Crystal record: RbAgCuBr4 (I-4m2)

This crystal was modelled from RbKCuBr4 (I-4m2; itself a randomly generated crystal) by replacing K by Na, then replacing Na by Ag.

Structure relaxed by PBEsol in a DFT program. Relaxed separately: the machine-learned potential PET-OMat-S.

Computing times, on virtual CPUs of a shared Intel Xeon (Granite Rapids) server
Method | k-points | Work | Runs | Total CPU time
PBEsol | 7×7×7 | 3 cells of 7 atoms, relaxed | 18 | 13 min
r2SCAN | 7×7×7 | 3 cells of 7 atoms, fixed geometry | 12 | 14 min
PET-OMat-S | n/a | 3 cells of 7 atoms, relaxed, some with phonons and elastic constants | 46 | under 20 s
This crystal was computed as one of a series. A total includes any relaxation, mostly from another method's geometry, and further runs for band edges, spin states, other properties or references, whose cells and meshes can differ.

A machine-learned potential finds that this structure, once disturbed, distorts and gains at least 16 meV per atom. The formation energy's elemental references include the Br2 molecule. The density of states is a broadened average over interpolated bands, and can be 20% or more from the value at the Fermi level itself.

data_RbAgCuBr4
_symmetry_space_group_name_H-M 'I-4m2'
_symmetry_Int_Tables_number 119
_cell_length_a 7.125
_cell_length_b 7.125
_cell_length_c 9.45
_cell_angle_alpha 90
_cell_angle_beta 90
_cell_angle_gamma 90
loop_
_atom_site_label
_atom_site_fract_x
_atom_site_fract_y
_atom_site_fract_z
Ag1 0 0 0.5
Cu1 0 0 0
Br1 0.2399 0.2399 0
Rb1 0.5 0 0.25

At 0 K, PET-OMat-S finds it unstable, with imaginary vibration at the zone centre (down to 33i cm⁻¹).

Method | Formation energy (eV/atom) | Volume per atom (Å³) | Bulk modulus (GPa) | Density of states at E_F (states/eV per atom)
PBEsol | −0.736 | 34.27 | n/a | 0.19
PET-OMat-S | −0.782 | 36.96 | 16 | n/a

It has no band gap in PBEsol, and the states at the Fermi level are mainly Br p and Cu d.